Relaxed structures from a DFT study of a neutral Sb atom on Si's site in H-covered Si(001)-2×1, strained by +3.0% in its plane

They can include metastable forms and reference structures, such as a clean host or a free molecule. Learned potentials proposed many of the starting structures, and made any amorphous part.

A slab (H48SbSi223, net moment 0.9 μB), relaxed in r2SCAN+rVV10 with the first 64 atoms held:
272
Lattice="15.836 0 0 0 15.836 0 0 0 32.5" pbc="T T F"
H 1.154 1.98 6
H 2.805 1.98 6
H 5.113 1.98 6
H 6.764 1.98 6
H 9.072 1.98 6
H 10.723 1.98 6
H 13.031 1.98 6
H 14.682 1.98 6
H 1.154 5.939 6
H 2.805 5.939 6
H 5.113 5.939 6
H 6.764 5.939 6
H 9.072 5.939 6
H 10.723 5.939 6
H 13.031 5.939 6
H 14.682 5.939 6
H 1.154 9.898 6
H 2.805 9.898 6
H 5.113 9.898 6
H 6.764 9.898 6
H 9.072 9.898 6
H 10.723 9.898 6
H 13.031 9.898 6
H 14.682 9.898 6
H 1.154 13.857 6
H 2.805 13.857 6
H 5.113 13.857 6
H 6.764 13.857 6
H 9.072 13.857 6
H 10.723 13.857 6
H 13.031 13.857 6
H 14.682 13.857 6
Si 0 1.98 6.942
Si 3.959 1.98 6.942
Si 7.918 1.98 6.942
Si 11.877 1.98 6.942
Si 0 5.939 6.942
Si 3.959 5.939 6.942
Si 7.918 5.939 6.942
Si 11.877 5.939 6.942
Si 0 9.898 6.942
Si 3.959 9.898 6.942
Si 7.918 9.898 6.942
Si 11.877 9.898 6.942
Si 0 13.857 6.942
Si 3.959 13.857 6.942
Si 7.918 13.857 6.942
Si 11.877 13.857 6.942
Si 0 0 8.273
Si 3.959 0 8.273
Si 7.918 0 8.273
Si 11.877 0 8.273
Si 0 3.959 8.273
Si 3.959 3.959 8.273
Si 7.918 3.959 8.273
Si 11.877 3.959 8.273
Si 0 7.918 8.273
Si 3.959 7.918 8.273
Si 7.918 7.918 8.273
Si 11.877 7.918 8.273
Si 0 11.877 8.273
Si 3.959 11.877 8.273
Si 7.918 11.877 8.273
Si 11.877 11.877 8.273
Si 1.979 0 9.598
Si 5.939 0 9.604
Si 9.897 0 9.597
Si 13.856 0 9.604
Si 1.98 3.959 9.597
Si 5.939 3.959 9.604
Si 9.897 3.959 9.597
Si 13.856 3.959 9.604
Si 1.98 7.918 9.597
Si 5.939 7.918 9.604
Si 9.897 7.918 9.597
Si 13.856 7.918 9.604
Si 1.98 11.877 9.597
Si 5.939 11.877 9.604
Si 9.897 11.877 9.597
Si 13.856 11.877 9.604
Si 1.98 1.98 10.922
Si 5.939 1.98 10.934
Si 9.897 1.98 10.922
Si 13.856 1.98 10.934
Si 1.98 5.939 10.922
Si 5.939 5.939 10.934
Si 9.897 5.939 10.922
Si 13.856 5.939 10.934
Si 1.98 9.897 10.922
Si 5.939 9.897 10.934
Si 9.897 9.897 10.922
Si 13.856 9.897 10.934
Si 1.98 13.856 10.922
Si 5.939 13.856 10.934
Si 9.897 13.856 10.922
Si 13.856 13.856 10.934
Si 0.007 1.98 12.255
Si 3.952 1.98 12.255
Si 7.926 1.98 12.256
Si 11.869 1.98 12.255
Si 0.007 5.939 12.255
Si 3.952 5.939 12.255
Si 7.926 5.939 12.256
Si 11.869 5.939 12.256
Si 0.007 9.897 12.255
Si 3.952 9.897 12.255
Si 7.926 9.897 12.256
Si 11.869 9.897 12.256
Si 0.007 13.855 12.255
Si 3.952 13.856 12.255
Si 7.926 13.856 12.256
Si 11.869 13.856 12.255
Si 0.01 0 13.58
Si 3.95 0 13.582
Si 7.929 0 13.582
Si 11.866 0 13.582
Si 0.01 3.96 13.583
Si 3.949 3.96 13.583
Si 7.929 3.959 13.584
Si 11.866 3.96 13.583
Si 0.01 7.918 13.583
Si 3.949 7.918 13.583
Si 7.929 7.918 13.584
Si 11.866 7.918 13.584
Si 0.01 11.875 13.583
Si 3.949 11.876 13.583
Si 7.929 11.876 13.584
Si 11.866 11.876 13.583
Si 1.979 0 14.927
Si 5.94 0 14.884
Si 9.898 0 14.932
Si 13.856 0 14.882
Si 1.979 3.96 14.932
Si 5.939 3.959 14.885
Si 9.897 3.959 14.934
Si 13.856 3.961 14.885
Si 1.979 7.918 14.932
Si 5.939 7.918 14.885
Si 9.897 7.918 14.934
Si 13.856 7.918 14.885
Si 1.979 11.876 14.932
Si 5.939 11.876 14.885
Si 9.897 11.876 14.934
Si 13.856 11.875 14.885
Si 5.939 1.98 16.201
Si 13.858 1.98 16.199
Si 5.938 5.939 16.203
Si 13.856 5.94 16.204
Si 5.938 9.897 16.203
Si 13.856 9.896 16.204
Si 5.939 13.856 16.201
Si 13.858 13.856 16.199
Si 1.978 1.978 16.265
Si 9.898 1.979 16.27
Si 1.979 5.94 16.271
Si 9.898 5.939 16.273
Si 1.979 9.896 16.271
Si 9.898 9.897 16.273
Si 1.979 13.858 16.265
Si 9.898 13.857 16.27
Si 3.994 1.976 17.553
Si 7.882 1.978 17.559
Si 11.916 1.977 17.556
Si 15.8 1.977 17.556
Si 3.996 5.938 17.56
Si 7.881 5.937 17.561
Si 11.913 5.939 17.564
Si 15.799 5.938 17.56
Si 3.996 9.898 17.56
Si 7.88 9.899 17.561
Si 11.913 9.897 17.563
Si 15.798 9.898 17.56
Si 3.994 13.861 17.553
Si 7.882 13.858 17.559
Si 11.916 13.859 17.556
Si 15.8 13.858 17.556
Si 4.006 0 18.884
Si 7.868 0 18.887
Si 11.932 0 18.883
Si 15.788 0 18.884
Si 4.001 3.954 18.878
Si 7.869 3.958 18.886
Si 11.934 3.956 18.883
Si 15.789 3.956 18.881
Si 4.004 7.918 18.888
Si 7.865 7.918 18.886
Si 11.926 7.918 18.893
Si 15.786 7.918 18.887
Si 4 11.882 18.878
Si 7.868 11.878 18.886
Si 11.934 11.88 18.883
Si 15.789 11.88 18.882
Si 1.979 0 20.098
Si 9.903 0 20.091
Si 9.903 3.945 20.093
Si 1.978 3.955 20.098
Si 1.977 7.918 20.103
Si 9.89 7.918 20.104
Si 1.978 11.882 20.098
Si 9.903 11.891 20.093
Si 5.935 0 20.313
Si 13.86 0 20.314
Si 5.931 3.94 20.303
Si 13.862 3.949 20.311
Si 5.939 7.918 20.315
Si 13.856 7.918 20.32
Si 5.931 11.895 20.303
Si 13.862 11.887 20.311
Si 1.979 1.977 21.379
Si 9.904 1.971 21.373
Si 1.974 5.935 21.375
Si 9.913 5.929 21.363
Si 1.974 9.901 21.375
Si 9.913 9.907 21.363
Si 1.979 13.859 21.379
Si 9.904 13.865 21.372
Si 5.931 1.973 21.688
Si 13.864 1.975 21.686
Si 5.893 5.922 21.662
Si 13.874 5.928 21.674
Si 5.893 9.914 21.662
Si 13.874 9.908 21.674
Si 5.931 13.863 21.688
Si 13.864 13.861 21.686
Si 8.02 5.756 22.785
Si 8.019 10.081 22.785
Si 8.052 1.945 22.853
Si 0.135 1.976 22.872
Si 3.822 1.976 22.873
Si 11.75 1.966 22.861
Si 0.137 5.933 22.875
Si 3.807 5.931 22.878
Si 11.762 5.897 22.856
Si 0.137 9.903 22.875
Si 3.807 9.905 22.878
Si 11.762 9.939 22.856
Si 0.135 13.86 22.872
Si 3.822 13.86 22.873
Si 8.052 13.891 22.853
Si 11.75 13.87 22.861
Si 0.77 0 24.048
Si 3.187 0 24.049
Si 8.698 0 24.043
Si 11.112 0 24.043
Si 11.116 3.932 24.045
Si 0.767 3.953 24.048
Si 0.766 7.918 24.042
Si 3.185 7.918 24.043
Si 11.311 7.918 24.024
Si 0.767 11.883 24.048
Si 11.116 11.904 24.045
Si 8.703 3.881 24.05
Si 3.184 3.95 24.05
Sb 8.676 7.918 24.081
Si 3.184 11.886 24.05
Si 8.703 11.955 24.05
H 8.188 0 25.448
H 8.171 3.946 25.445
H 8.171 11.89 25.445
H 0.274 0 25.458
H 3.684 0 25.458
H 11.611 0 25.451
H 0.271 3.957 25.458
H 3.682 3.957 25.459
H 11.608 3.952 25.455
H 0.275 7.918 25.454
H 3.681 7.918 25.453
H 11.716 7.918 25.46
H 0.271 11.879 25.458
H 3.682 11.879 25.459
H 11.608 11.884 25.455
H 8.146 7.918 25.698

A slab (H48SbSi223, net moment 0.9 μB), relaxed in r2SCAN+rVV10 with the first 64 atoms held:
272
Lattice="15.836 0 0 0 15.836 0 0 0 32.5" pbc="T T F"
H 1.154 1.98 6
H 2.805 1.98 6
H 5.113 1.98 6
H 6.764 1.98 6
H 9.072 1.98 6
H 10.723 1.98 6
H 13.031 1.98 6
H 14.682 1.98 6
H 1.154 5.939 6
H 2.805 5.939 6
H 5.113 5.939 6
H 6.764 5.939 6
H 9.072 5.939 6
H 10.723 5.939 6
H 13.031 5.939 6
H 14.682 5.939 6
H 1.154 9.898 6
H 2.805 9.898 6
H 5.113 9.898 6
H 6.764 9.898 6
H 9.072 9.898 6
H 10.723 9.898 6
H 13.031 9.898 6
H 14.682 9.898 6
H 1.154 13.857 6
H 2.805 13.857 6
H 5.113 13.857 6
H 6.764 13.857 6
H 9.072 13.857 6
H 10.723 13.857 6
H 13.031 13.857 6
H 14.682 13.857 6
Si 0 1.98 6.942
Si 3.959 1.98 6.942
Si 7.918 1.98 6.942
Si 11.877 1.98 6.942
Si 0 5.939 6.942
Si 3.959 5.939 6.942
Si 7.918 5.939 6.942
Si 11.877 5.939 6.942
Si 0 9.898 6.942
Si 3.959 9.898 6.942
Si 7.918 9.898 6.942
Si 11.877 9.898 6.942
Si 0 13.857 6.942
Si 3.959 13.857 6.942
Si 7.918 13.857 6.942
Si 11.877 13.857 6.942
Si 0 0 8.273
Si 3.959 0 8.273
Si 7.918 0 8.273
Si 11.877 0 8.273
Si 0 3.959 8.273
Si 3.959 3.959 8.273
Si 7.918 3.959 8.273
Si 11.877 3.959 8.273
Si 0 7.918 8.273
Si 3.959 7.918 8.273
Si 7.918 7.918 8.273
Si 11.877 7.918 8.273
Si 0 11.877 8.273
Si 3.959 11.877 8.273
Si 7.918 11.877 8.273
Si 11.877 11.877 8.273
Si 1.98 0 9.597
Si 5.939 0 9.604
Si 9.897 0 9.597
Si 13.856 0 9.604
Si 1.98 3.959 9.597
Si 5.939 3.959 9.604
Si 9.897 3.959 9.597
Si 13.856 3.959 9.604
Si 1.98 7.918 9.597
Si 5.939 7.918 9.604
Si 9.897 7.918 9.597
Si 13.856 7.918 9.604
Si 1.98 11.877 9.597
Si 5.939 11.877 9.604
Si 9.897 11.877 9.597
Si 13.856 11.877 9.604
Si 1.98 1.98 10.922
Si 5.939 1.98 10.934
Si 9.897 1.98 10.922
Si 13.856 1.98 10.935
Si 1.98 5.939 10.921
Si 5.939 5.938 10.934
Si 9.897 5.938 10.922
Si 13.856 5.939 10.934
Si 1.98 9.897 10.922
Si 5.939 9.897 10.934
Si 9.897 9.897 10.922
Si 13.856 9.897 10.934
Si 1.98 13.857 10.922
Si 5.939 13.857 10.934
Si 9.897 13.857 10.922
Si 13.855 13.856 10.934
Si 0.008 1.979 12.255
Si 3.952 1.98 12.255
Si 7.926 1.979 12.256
Si 11.869 1.98 12.256
Si 0.008 5.938 12.254
Si 3.952 5.939 12.255
Si 7.926 5.938 12.255
Si 11.869 5.939 12.255
Si 0.008 9.897 12.255
Si 3.952 9.898 12.255
Si 7.926 9.897 12.256
Si 11.869 9.898 12.256
Si 0.007 13.856 12.253
Si 3.953 13.857 12.256
Si 7.926 13.856 12.256
Si 11.868 13.857 12.256
Si 0.01 -0.001 13.58
Si 3.951 0.001 13.583
Si 7.929 0 13.583
Si 11.865 0 13.583
Si 0.01 3.959 13.582
Si 3.949 3.96 13.583
Si 7.928 3.959 13.584
Si 11.866 3.96 13.583
Si 0.01 7.917 13.582
Si 3.949 7.918 13.583
Si 7.929 7.917 13.584
Si 11.866 7.918 13.583
Si 0.01 11.878 13.58
Si 3.95 11.877 13.583
Si 7.929 11.877 13.583
Si 11.865 11.877 13.583
Si 5.94 0 14.887
Si 9.896 0 14.934
Si 13.857 -0.001 14.882
Si 1.979 3.959 14.93
Si 5.939 3.959 14.885
Si 9.897 3.959 14.934
Si 13.856 3.959 14.884
Si 1.979 7.918 14.93
Si 5.939 7.918 14.885
Si 9.897 7.918 14.934
Si 13.856 7.918 14.884
Si 1.979 11.879 14.929
Si 5.94 11.877 14.886
Si 9.896 11.877 14.934
Si 13.856 11.878 14.882
Si 1.98 15.834 14.929
Si 5.939 1.98 16.204
Si 13.857 1.979 16.198
Si 5.938 5.938 16.202
Si 13.856 5.938 16.201
Si 5.939 9.897 16.203
Si 13.857 9.898 16.198
Si 5.941 13.857 16.205
Si 13.859 13.856 16.199
Si 1.976 1.977 16.264
Si 9.897 1.98 16.273
Si 1.977 5.939 16.268
Si 9.898 5.938 16.272
Si 1.976 9.9 16.264
Si 9.897 9.897 16.273
Si 1.984 13.857 16.268
Si 9.898 13.857 16.272
Si 3.991 1.971 17.552
Si 7.881 1.978 17.565
Si 11.916 1.976 17.557
Si 15.798 1.977 17.556
Si 3.994 5.939 17.557
Si 7.88 5.938 17.56
Si 11.914 5.939 17.561
Si 15.798 5.939 17.559
Si 3.99 9.907 17.551
Si 7.881 9.898 17.565
Si 11.916 9.901 17.557
Si 15.798 9.9 17.556
Si 4 13.856 17.561
Si 7.882 13.857 17.564
Si 11.917 13.857 17.555
Si 15.803 13.857 17.553
Si 4.01 -0.001 18.889
Si 7.871 0 18.892
Si 3.989 3.95 18.872
Si 7.867 3.963 18.889
Si 11.933 3.956 18.883
Si 15.781 3.956 18.881
Si 3.989 7.927 18.872
Si 7.867 7.914 18.889
Si 11.933 7.921 18.883
Si 15.781 7.921 18.881
Si 4.011 11.878 18.889
Si 7.871 11.877 18.892
Si 11.934 11.879 18.882
Si 15.792 11.88 18.88
Si 11.934 15.834 18.882
Si 15.792 15.833 18.88
Si 9.902 3.937 20.097
Si 1.969 3.952 20.098
Si 1.968 7.925 20.098
Si 9.902 7.94 20.097
Si 1.982 11.88 20.099
Si 9.906 11.883 20.095
Si 1.981 15.833 20.099
Si 9.906 15.83 20.095
Si 5.921 3.928 20.296
Si 13.857 3.956 20.319
Si 5.921 7.949 20.296
Si 13.856 7.922 20.319
Si 5.941 11.881 20.322
Si 13.865 11.884 20.308
Si 5.941 15.832 20.322
Si 13.865 15.829 20.308
Si 10.007 5.939 21.329
Si 1.978 1.975 21.378
Si 9.917 1.966 21.378
Si 1.938 5.938 21.364
Si 1.978 9.902 21.378
Si 9.916 9.911 21.378
Si 1.983 13.856 21.38
Si 9.909 13.856 21.373
Si 5.749 5.938 21.584
Si 5.93 1.973 21.702
Si 13.872 1.968 21.675
Si 13.865 5.939 21.685
Si 5.93 9.904 21.702
Si 13.872 9.909 21.675
Si 5.939 13.856 21.695
Si 13.867 13.857 21.682
Si 8.065 1.919 22.858
Si 0.135 1.971 22.87
Si 3.816 1.974 22.879
Si 11.77 1.953 22.858
Si 0.12 5.939 22.88
Si 3.747 5.938 22.882
Si 11.771 5.939 22.895
Si 0.135 9.905 22.87
Si 3.816 9.903 22.879
Si 11.77 9.924 22.858
Si 8.065 9.959 22.858
Si 0.137 13.857 22.87
Si 3.826 13.856 22.875
Si 8.061 13.857 22.859
Si 11.757 13.856 22.86
Sb 7.997 5.939 22.97
Si 11.188 3.923 24.05
Si 0.75 3.952 24.046
Si 0.751 7.925 24.046
Si 11.188 7.955 24.05
Si 0.768 11.881 24.047
Si 8.71 11.908 24.044
Si 11.125 11.89 24.041
Si 0.768 15.832 24.047
Si 8.711 15.805 24.044
Si 11.125 15.824 24.04
Si 3.166 3.947 24.051
Si 3.166 7.93 24.051
Si 3.185 11.882 24.052
Si 3.185 15.831 24.052
Si 8.793 3.755 24.151
Si 8.793 8.122 24.151
H 8.203 11.886 25.449
H 11.623 11.883 25.449
H 8.203 15.827 25.449
H 11.623 15.83 25.449
H 0.271 -0.001 25.456
H 3.681 0 25.461
H 8.274 3.823 25.548
H 11.7 3.936 25.453
H 0.254 3.952 25.455
H 3.67 3.971 25.457
H 0.254 7.925 25.456
H 3.67 7.906 25.458
H 11.7 7.941 25.453
H 8.274 8.054 25.548
H 0.271 11.878 25.456
H 3.682 11.876 25.461

A slab (H48SbSi223, net moment 0.6 μB), relaxed in r2SCAN+rVV10 with the first 64 atoms held:
272
Lattice="15.836 0 0 0 15.836 0 0 0 32.5" pbc="T T F"
H 1.154 1.98 6
H 2.805 1.98 6
H 5.113 1.98 6
H 6.764 1.98 6
H 9.072 1.98 6
H 10.723 1.98 6
H 13.031 1.98 6
H 14.682 1.98 6
H 1.154 5.939 6
H 2.805 5.939 6
H 5.113 5.939 6
H 6.764 5.939 6
H 9.072 5.939 6
H 10.723 5.939 6
H 13.031 5.939 6
H 14.682 5.939 6
H 1.154 9.898 6
H 2.805 9.898 6
H 5.113 9.898 6
H 6.764 9.898 6
H 9.072 9.898 6
H 10.723 9.898 6
H 13.031 9.898 6
H 14.682 9.898 6
H 1.154 13.857 6
H 2.805 13.857 6
H 5.113 13.857 6
H 6.764 13.857 6
H 9.072 13.857 6
H 10.723 13.857 6
H 13.031 13.857 6
H 14.682 13.857 6
Si 0 1.98 6.942
Si 3.959 1.98 6.942
Si 7.918 1.98 6.942
Si 11.877 1.98 6.942
Si 0 5.939 6.942
Si 3.959 5.939 6.942
Si 7.918 5.939 6.942
Si 11.877 5.939 6.942
Si 0 9.898 6.942
Si 3.959 9.898 6.942
Si 7.918 9.898 6.942
Si 11.877 9.898 6.942
Si 0 13.857 6.942
Si 3.959 13.857 6.942
Si 7.918 13.857 6.942
Si 11.877 13.857 6.942
Si 0 0 8.273
Si 3.959 0 8.273
Si 7.918 0 8.273
Si 11.877 0 8.273
Si 0 3.959 8.273
Si 3.959 3.959 8.273
Si 7.918 3.959 8.273
Si 11.877 3.959 8.273
Si 0 7.918 8.273
Si 3.959 7.918 8.273
Si 7.918 7.918 8.273
Si 11.877 7.918 8.273
Si 0 11.877 8.273
Si 3.959 11.877 8.273
Si 7.918 11.877 8.273
Si 11.877 11.877 8.273
Si 1.98 0 9.597
Si 5.939 0 9.604
Si 9.897 0 9.597
Si 13.857 0.001 9.604
Si 1.98 3.959 9.597
Si 5.939 3.959 9.604
Si 9.897 3.959 9.597
Si 13.857 3.959 9.604
Si 1.98 7.918 9.597
Si 5.939 7.918 9.604
Si 9.897 7.918 9.597
Si 13.857 7.918 9.604
Si 1.98 11.877 9.597
Si 5.938 11.877 9.604
Si 9.897 11.877 9.597
Si 13.857 11.876 9.604
Si 1.979 1.98 10.922
Si 5.939 1.98 10.934
Si 9.898 1.98 10.922
Si 13.856 1.98 10.934
Si 1.979 5.938 10.922
Si 5.939 5.938 10.934
Si 9.898 5.938 10.922
Si 13.856 5.938 10.934
Si 1.979 9.897 10.922
Si 5.938 9.897 10.934
Si 9.898 9.897 10.922
Si 13.856 9.897 10.934
Si 1.979 13.856 10.921
Si 5.939 13.856 10.933
Si 9.897 13.856 10.921
Si 13.856 13.856 10.931
Si 0.008 1.979 12.255
Si 3.952 1.979 12.255
Si 7.925 1.979 12.255
Si 11.869 1.98 12.255
Si 0.007 5.938 12.255
Si 3.952 5.938 12.255
Si 7.926 5.938 12.255
Si 11.87 5.938 12.255
Si 0.008 9.897 12.255
Si 3.952 9.898 12.255
Si 7.925 9.897 12.255
Si 11.869 9.897 12.255
Si 0.006 13.856 12.252
Si 3.952 13.857 12.254
Si 7.925 13.856 12.254
Si 11.871 13.857 12.252
Si 3.948 0 13.582
Si 7.928 -0.001 13.582
Si 11.868 -0.001 13.58
Si 0.01 3.959 13.583
Si 3.948 3.959 13.583
Si 7.929 3.959 13.583
Si 11.867 3.96 13.583
Si 0.01 7.917 13.583
Si 3.948 7.918 13.582
Si 7.929 7.917 13.582
Si 11.867 7.917 13.583
Si 0.009 11.878 13.58
Si 3.949 11.877 13.581
Si 7.928 11.877 13.582
Si 11.868 11.878 13.58
Si 0.009 15.834 13.58
Si 13.856 0 14.883
Si 1.98 3.958 14.932
Si 5.939 3.957 14.883
Si 9.898 3.958 14.932
Si 13.857 3.959 14.885
Si 1.979 7.918 14.932
Si 5.938 7.919 14.883
Si 9.897 7.918 14.932
Si 13.856 7.917 14.885
Si 1.978 11.88 14.927
Si 5.939 11.879 14.884
Si 9.899 11.88 14.927
Si 13.857 11.877 14.883
Si 1.978 15.832 14.927
Si 5.938 15.834 14.884
Si 9.899 15.832 14.927
Si 5.939 1.978 16.2
Si 13.857 1.979 16.201
Si 5.939 5.938 16.197
Si 13.856 5.938 16.202
Si 5.938 9.898 16.2
Si 13.856 9.897 16.201
Si 5.938 13.856 16.204
Si 13.856 13.856 16.2
Si 1.972 1.974 16.263
Si 9.906 1.974 16.264
Si 1.976 5.938 16.271
Si 9.901 5.938 16.271
Si 1.971 9.902 16.263
Si 9.905 9.902 16.263
Si 1.98 13.856 16.269
Si 9.897 13.856 16.269
Si 3.989 1.964 17.547
Si 7.888 1.964 17.547
Si 3.988 9.912 17.546
Si 7.888 9.912 17.547
Si 11.916 1.977 17.559
Si 15.797 1.977 17.559
Si 3.998 5.938 17.554
Si 7.879 5.938 17.554
Si 11.915 5.938 17.562
Si 15.798 5.938 17.561
Si 11.916 9.9 17.558
Si 15.797 9.9 17.558
Si 3.995 13.856 17.561
Si 7.881 13.856 17.561
Si 11.913 13.857 17.556
Si 15.8 13.856 17.556
Si 3.98 3.946 18.864
Si 7.897 3.946 18.864
Si 11.931 3.957 18.885
Si 15.781 3.957 18.885
Si 3.98 7.93 18.864
Si 7.898 7.93 18.864
Si 11.932 7.919 18.885
Si 15.782 7.919 18.884
Si 4.006 11.879 18.892
Si 7.871 11.879 18.892
Si 11.927 11.879 18.883
Si 15.785 11.879 18.883
Si 4.007 15.833 18.892
Si 7.871 15.833 18.892
Si 11.928 15.833 18.883
Si 15.786 15.833 18.883
Si 1.969 3.95 20.108
Si 9.908 3.951 20.108
Si 1.969 7.926 20.107
Si 9.908 7.926 20.108
Si 1.975 11.88 20.1
Si 9.901 11.881 20.1
Si 1.976 15.832 20.1
Si 9.902 15.833 20.101
Si 5.939 3.8 20.226
Si 5.938 8.076 20.226
Si 13.856 3.955 20.319
Si 13.857 7.922 20.319
Si 5.938 11.895 20.322
Si 13.856 11.883 20.31
Si 5.939 15.819 20.322
Si 13.857 15.83 20.31
Si 1.97 1.972 21.383
Si 9.908 1.973 21.383
Si 1.929 5.938 21.373
Si 9.948 5.939 21.373
Si 1.97 9.904 21.383
Si 9.908 9.905 21.383
Si 1.977 13.856 21.381
Si 9.901 13.857 21.381
Si 5.939 1.937 21.719
Si 13.857 1.969 21.677
Sb 5.939 5.938 21.742
Si 13.857 5.939 21.684
Si 5.939 9.94 21.718
Si 13.857 9.909 21.676
Si 5.939 13.856 21.702
Si 13.857 13.856 21.685
Si 0.12 1.965 22.868
Si 3.808 1.97 22.88
Si 8.069 1.97 22.881
Si 11.758 1.965 22.868
Si 0.109 5.939 22.884
Si 11.769 5.939 22.885
Si 0.12 9.913 22.867
Si 3.809 9.908 22.88
Si 8.069 9.908 22.88
Si 11.758 9.913 22.868
Si 0.13 13.857 22.869
Si 3.82 13.857 22.873
Si 8.057 13.858 22.873
Si 11.747 13.857 22.869
Si 3.634 5.939 22.997
Si 8.244 5.939 22.997
Si 0.761 11.884 24.047
Si 11.117 11.884 24.047
Si 0.761 15.83 24.047
Si 11.117 15.83 24.048
Si 0.716 3.942 24.054
Si 3.129 3.906 24.103
Si 8.75 3.907 24.104
Si 11.162 3.942 24.054
Si 0.716 7.936 24.053
Si 11.162 7.936 24.054
Si 3.129 7.971 24.103
Si 8.749 7.971 24.103
Si 3.178 11.887 24.052
Si 8.7 11.887 24.052
Si 3.178 15.827 24.052
Si 8.7 15.827 24.052
H 3.676 -0.001 25.461
H 8.202 -0.001 25.461
H 0.204 3.944 25.457
H 3.627 3.914 25.511
H 8.252 3.915 25.511
H 11.674 3.945 25.458
H 0.204 7.934 25.456
H 11.674 7.934 25.457
H 3.628 7.964 25.51
H 8.251 7.964 25.511
H 0.264 11.881 25.456
H 3.675 11.88 25.461
H 8.202 11.88 25.46
H 11.614 11.881 25.456
H 0.264 15.834 25.456
H 11.615 15.834 25.457
